Relaxed structures from a DFT study of cyclo[CH2CH2CH2CHCHCH] adsorbed on Si-terminated TiSi(210) (axes b < c < a)

They can include metastable forms and reference structures, such as a clean host or a free molecule. Learned potentials proposed many of the starting structures, and made any amorphous part.

A slab (C6H9Si32Ti32), relaxed in rev-vdW-DF2 with the first 36 atoms held:
79
Lattice="10.9641 0 0 -4.5495 8.8918 0 0 0 25" pbc="T T F"
Si -0.157 1.901 6
Si 4.657 3.206 6
Si -2.432 6.347 6
Si 2.382 7.652 6
Ti 2.087 3.151 6.142
Ti 6.984 4.295 6.142
Ti -0.188 7.597 6.142
Ti 4.709 8.741 6.142
Ti 1.447 0.019 6.636
Ti 6.344 1.162 6.636
Ti -0.828 4.465 6.636
Ti 4.069 5.608 6.636
Si 3.774 1.107 6.778
Si 8.588 2.413 6.778
Si 1.499 5.553 6.778
Si 6.313 6.859 6.778
Si 8.401 0.67 8.426
Si 2.251 1.975 8.426
Si 6.126 5.116 8.426
Si -0.024 6.421 8.426
Ti -0.319 1.92 8.568
Ti 4.578 3.064 8.568
Ti -2.594 6.366 8.568
Ti 2.303 7.51 8.568
Ti 7.73 3.234 9.062
Ti 1.663 4.377 9.062
Ti 5.455 7.68 9.062
Ti -0.612 8.823 9.062
Si 6.182 1.181 9.204
Si -0.907 4.322 9.204
Si 3.907 5.627 9.204
Si -3.182 8.768 9.204
Si -0.155 0.744 10.852
Si 3.72 3.885 10.852
Si -2.43 5.19 10.852
Si 1.445 8.331 10.852
Ti 8.231 0.692 11.034
Ti 2.17 1.818 11.041
Ti 5.955 5.14 11.037
Ti -0.101 6.266 11.04
Ti 5.321 2 11.502
Ti -0.747 3.138 11.492
Ti 3.04 6.441 11.52
Ti -3.021 7.599 11.538
Si 7.623 3.132 11.614
Si 1.522 4.334 11.627
Si 5.345 7.582 11.626
Si -0.759 8.806 11.654
Ti -2.485 5.045 13.334
Ti 1.324 8.334 13.346
Ti -0.222 0.615 13.357
Ti 3.591 3.9 13.354
Si 1.318 2.696 13.522
Si 6.184 3.902 13.519
Si -0.961 7.133 13.455
Si 3.901 8.346 13.529
Ti 7.871 1.893 13.75
Ti 5.55 6.31 13.741
Ti 0.66 5.251 13.764
Ti 2.937 0.814 13.903
Si 5.266 1.821 14.159
Si -0.937 3.175 14.15
Si 2.951 6.259 14.203
Si -3.233 7.539 14.286
H 10.613 0.622 15.723
H 3.888 0.009 16.126
C -2.652 7.922 16.198
C 2.813 0.193 16.253
C 2.381 1.467 16.501
H 0.596 2.685 16.532
H -2.12 6.994 16.461
H 3.119 2.272 16.567
C 0.016 0.606 16.777
H 6.327 7.331 16.884
C 0.992 1.761 16.989
C -3.902 8.137 17.053
H 10.072 0.753 17.383
H 1.074 1.982 18.072
H -3.606 8.086 18.119

A slab (C6H9Si32Ti32), relaxed in rev-vdW-DF2 with the first 36 atoms held:
79
Lattice="10.9641 0 0 -4.5495 8.8918 0 0 0 25" pbc="T T F"
Si -0.157 1.901 6
Si 4.657 3.206 6
Si -2.432 6.347 6
Si 2.382 7.652 6
Ti 2.087 3.151 6.142
Ti 6.984 4.295 6.142
Ti -0.188 7.597 6.142
Ti 4.709 8.741 6.142
Ti 1.447 0.019 6.636
Ti 6.344 1.162 6.636
Ti -0.828 4.465 6.636
Ti 4.069 5.608 6.636
Si 3.774 1.107 6.778
Si 8.588 2.413 6.778
Si 1.499 5.553 6.778
Si 6.313 6.859 6.778
Si 8.401 0.67 8.426
Si 2.251 1.975 8.426
Si 6.126 5.116 8.426
Si -0.024 6.421 8.426
Ti -0.319 1.92 8.568
Ti 4.578 3.064 8.568
Ti -2.594 6.366 8.568
Ti 2.303 7.51 8.568
Ti 7.73 3.234 9.062
Ti 1.663 4.377 9.062
Ti 5.455 7.68 9.062
Ti -0.612 8.823 9.062
Si 6.182 1.181 9.204
Si -0.907 4.322 9.204
Si 3.907 5.627 9.204
Si -3.182 8.768 9.204
Si -0.155 0.744 10.852
Si 3.72 3.885 10.852
Si -2.43 5.19 10.852
Si 1.445 8.331 10.852
Ti 8.229 0.697 11.04
Ti 2.171 1.824 11.034
Ti 5.951 5.142 11.039
Ti -0.103 6.268 11.038
Ti 5.316 2.001 11.493
Ti -0.754 3.141 11.518
Ti 3.053 6.438 11.539
Ti -3.021 7.589 11.501
Si 7.612 3.144 11.626
Si 1.519 4.342 11.624
Si -0.758 8.794 11.613
Si 5.354 7.571 11.655
Ti -0.228 0.647 13.345
Ti 1.295 8.375 13.335
Ti 3.574 3.911 13.358
Ti -2.498 5.08 13.353
Si 1.293 2.728 13.53
Si 6.162 3.938 13.518
Si -0.975 7.18 13.518
Si 3.878 8.386 13.456
Ti 2.932 0.83 13.748
Ti 0.608 5.256 13.74
Ti 7.85 1.908 13.762
Ti 5.588 6.351 13.898
Si 5.231 1.833 14.15
Si -0.957 3.181 14.201
Si -3.201 7.656 14.158
Si 2.88 6.31 14.29
H 3.511 3.801 15.726
H 5.455 7.616 16.127
C 3.507 6.555 16.205
C 4.986 6.632 16.254
H 5.744 3.384 16.53
C 5.778 5.545 16.501
H 3.056 7.523 16.471
H 6.862 5.683 16.564
C 3.712 4.107 16.78
H 1.881 5.271 16.889
C 5.219 4.239 16.989
C 2.963 5.408 17.059
H 3.31 3.279 17.386
H 5.45 4.177 18.072
H 3.09 5.676 18.125

A slab (C6H9Si32Ti32), relaxed in rev-vdW-DF2 with the first 36 atoms held:
79
Lattice="10.9641 0 0 -4.5495 8.8918 0 0 0 25" pbc="T T F"
Si -0.157 1.901 6
Si 4.657 3.206 6
Si -2.432 6.347 6
Si 2.382 7.652 6
Ti 2.087 3.151 6.142
Ti 6.984 4.295 6.142
Ti -0.188 7.597 6.142
Ti 4.709 8.741 6.142
Ti 1.447 0.019 6.636
Ti 6.344 1.162 6.636
Ti -0.828 4.465 6.636
Ti 4.069 5.608 6.636
Si 3.774 1.107 6.778
Si 8.588 2.413 6.778
Si 1.499 5.553 6.778
Si 6.313 6.859 6.778
Si 8.401 0.67 8.426
Si 2.251 1.975 8.426
Si 6.126 5.116 8.426
Si -0.024 6.421 8.426
Ti -0.319 1.92 8.568
Ti 4.578 3.064 8.568
Ti -2.594 6.366 8.568
Ti 2.303 7.51 8.568
Ti 7.73 3.234 9.062
Ti 1.663 4.377 9.062
Ti 5.455 7.68 9.062
Ti -0.612 8.823 9.062
Si 6.182 1.181 9.204
Si -0.907 4.322 9.204
Si 3.907 5.627 9.204
Si -3.182 8.768 9.204
Si -0.155 0.744 10.852
Si 3.72 3.885 10.852
Si -2.43 5.19 10.852
Si 1.445 8.331 10.852
Ti 8.225 0.701 11.029
Ti 2.173 1.819 11.039
Ti 5.955 5.145 11.039
Ti -0.1 6.27 11.041
Ti 5.32 2.003 11.505
Ti -0.763 3.124 11.546
Ti 3.043 6.445 11.513
Ti -3.025 7.588 11.512
Si 1.514 4.341 11.616
Si 5.343 7.586 11.617
Si -0.756 8.792 11.625
Si 7.619 3.131 11.657
Ti -0.193 0.617 13.316
Ti 1.316 8.371 13.347
Ti 3.6 3.934 13.353
Ti -2.508 5.1 13.364
Si 1.337 2.733 13.508
Si 6.175 3.931 13.518
Si -0.965 7.179 13.537
Si 3.904 8.386 13.486
Ti 0.716 5.325 13.732
Ti 2.937 0.827 13.767
Ti 5.596 6.364 13.757
Ti 7.853 1.917 13.883
Si 5.218 1.844 14.163
Si 2.991 6.308 14.2
Si -3.213 7.642 14.186
Si -0.885 3.279 14.261
H 8.34 4.975 15.797
H 9.127 0.731 16.126
C -0.945 2.771 16.183
C 8.894 1.794 16.252
H 0.016 2.281 16.404
C 7.613 2.171 16.542
H 6.328 3.912 16.57
H 6.855 1.394 16.669
C 8.382 4.579 16.838
H -0.417 4.752 16.927
C 7.264 3.553 17.032
C -1.196 3.986 17.08
H -2.754 5.458 17.479
H 7.039 3.457 18.113
H -1.123 3.659 18.136

A slab (C6H9Si32Ti32), relaxed in rev-vdW-DF2 with the first 36 atoms held:
79
Lattice="10.9641 0 0 -4.5495 8.8918 0 0 0 25" pbc="T T F"
Si -0.157 1.901 6
Si 4.657 3.206 6
Si -2.432 6.347 6
Si 2.382 7.652 6
Ti 2.087 3.151 6.142
Ti 6.984 4.295 6.142
Ti -0.188 7.597 6.142
Ti 4.709 8.741 6.142
Ti 1.447 0.019 6.636
Ti 6.344 1.162 6.636
Ti -0.828 4.465 6.636
Ti 4.069 5.608 6.636
Si 3.774 1.107 6.778
Si 8.588 2.413 6.778
Si 1.499 5.553 6.778
Si 6.313 6.859 6.778
Si 8.401 0.67 8.426
Si 2.251 1.975 8.426
Si 6.126 5.116 8.426
Si -0.024 6.421 8.426
Ti -0.319 1.92 8.568
Ti 4.578 3.064 8.568
Ti -2.594 6.366 8.568
Ti 2.303 7.51 8.568
Ti 7.73 3.234 9.062
Ti 1.663 4.377 9.062
Ti 5.455 7.68 9.062
Ti -0.612 8.823 9.062
Si 6.182 1.181 9.204
Si -0.907 4.322 9.204
Si 3.907 5.627 9.204
Si -3.182 8.768 9.204
Si -0.155 0.744 10.852
Si 3.72 3.885 10.852
Si -2.43 5.19 10.852
Si 1.445 8.331 10.852
Ti 8.233 0.695 11.04
Ti 2.174 1.815 11.028
Ti 5.954 5.142 11.04
Ti -0.099 6.263 11.04
Ti 5.295 1.998 11.546
Ti -0.748 3.141 11.511
Ti 3.044 6.442 11.513
Ti -3.018 7.587 11.503
Si 7.614 3.134 11.618
Si 1.523 4.338 11.617
Si 5.347 7.581 11.624
Si -0.76 8.792 11.657
Ti -0.2 0.618 13.347
Ti 3.595 3.938 13.315
Ti -2.463 5.066 13.353
Ti 1.326 8.326 13.365
Si 1.332 2.706 13.49
Si 6.204 3.932 13.513
Si -0.954 7.154 13.521
Si 3.915 8.358 13.535
Ti 7.94 1.913 13.735
Ti 0.679 5.26 13.758
Ti 5.595 6.345 13.763
Ti 2.944 0.795 13.886
Si -0.893 3.182 14.199
Si 2.973 6.266 14.185
Si -3.21 7.599 14.16
Si 5.342 1.817 14.257
H 1.239 8.325 15.785
H 2.654 2.397 16.14
C 4.852 2.035 16.177
C 3.421 1.625 16.261
H 4.965 3.109 16.395
H -0.748 7.216 16.55
C 3.042 0.346 16.562
H 1.98 0.133 16.698
C 0.932 8.571 16.828
H 6.803 1.403 16.919
C -0.536 8.188 17.028
C 5.738 1.165 17.074
H 1.582 7.947 17.462
H 5.502 1.402 18.13
H -0.732 8.033 18.107

A slab (C6H9Si32Ti32), relaxed in rev-vdW-DF2 with the first 36 atoms held:
79
Lattice="10.9641 0 0 -4.5495 8.8918 0 0 0 25" pbc="T T F"
Si -0.157 1.901 6
Si 4.657 3.206 6
Si -2.432 6.347 6
Si 2.382 7.652 6
Ti 2.087 3.151 6.142
Ti 6.984 4.295 6.142
Ti -0.188 7.597 6.142
Ti 4.709 8.741 6.142
Ti 1.447 0.019 6.636
Ti 6.344 1.162 6.636
Ti -0.828 4.465 6.636
Ti 4.069 5.608 6.636
Si 3.774 1.107 6.778
Si 8.588 2.413 6.778
Si 1.499 5.553 6.778
Si 6.313 6.859 6.778
Si 8.401 0.67 8.426
Si 2.251 1.975 8.426
Si 6.126 5.116 8.426
Si -0.024 6.421 8.426
Ti -0.319 1.92 8.568
Ti 4.578 3.064 8.568
Ti -2.594 6.366 8.568
Ti 2.303 7.51 8.568
Ti 7.73 3.234 9.062
Ti 1.663 4.377 9.062
Ti 5.455 7.68 9.062
Ti -0.612 8.823 9.062
Si 6.182 1.181 9.204
Si -0.907 4.322 9.204
Si 3.907 5.627 9.204
Si -3.182 8.768 9.204
Si -0.155 0.744 10.852
Si 3.72 3.885 10.852
Si -2.43 5.19 10.852
Si 1.445 8.331 10.852
Ti 2.173 1.823 11.041
Ti 5.957 5.144 11.04
Ti -0.101 6.271 11.036
Ti 8.222 0.704 11.054
Ti 5.324 2.003 11.501
Ti -0.755 3.131 11.527
Ti 3.037 6.443 11.51
Ti -3.023 7.583 11.507
Si 1.513 4.339 11.625
Si 5.337 7.594 11.627
Si -0.754 8.793 11.62
Si 7.622 3.136 11.666
Ti -0.195 0.652 13.348
Ti -2.51 5.141 13.327
Ti 1.317 8.373 13.347
Ti 3.599 3.944 13.351
Si 6.183 3.932 13.514
Si -0.953 7.186 13.528
Si 3.917 8.408 13.529
Si 1.334 2.746 13.553
Ti 2.945 0.836 13.757
Ti 0.7 5.311 13.752
Ti 5.603 6.364 13.759
Ti 7.922 1.928 13.959
Si 5.207 1.858 14.142
Si -0.91 3.284 14.199
Si 2.992 6.318 14.189
Si -3.198 7.634 14.178
H -0.121 0.706 15.647
C 9.191 2.949 16.141
C 7.948 2.177 16.235
H 6.997 2.717 16.235
C 7.956 0.798 16.362
H -1.943 4.007 16.385
H 4.701 7.955 16.392
H 6.997 0.282 16.452
C 10.47 0.837 16.688
H 0.321 2.843 16.776
C 9.168 0.061 16.858
C -0.635 2.328 16.962
H 0.302 0.398 17.31
H 4.445 8.759 17.936
H -0.886 2.484 18.029
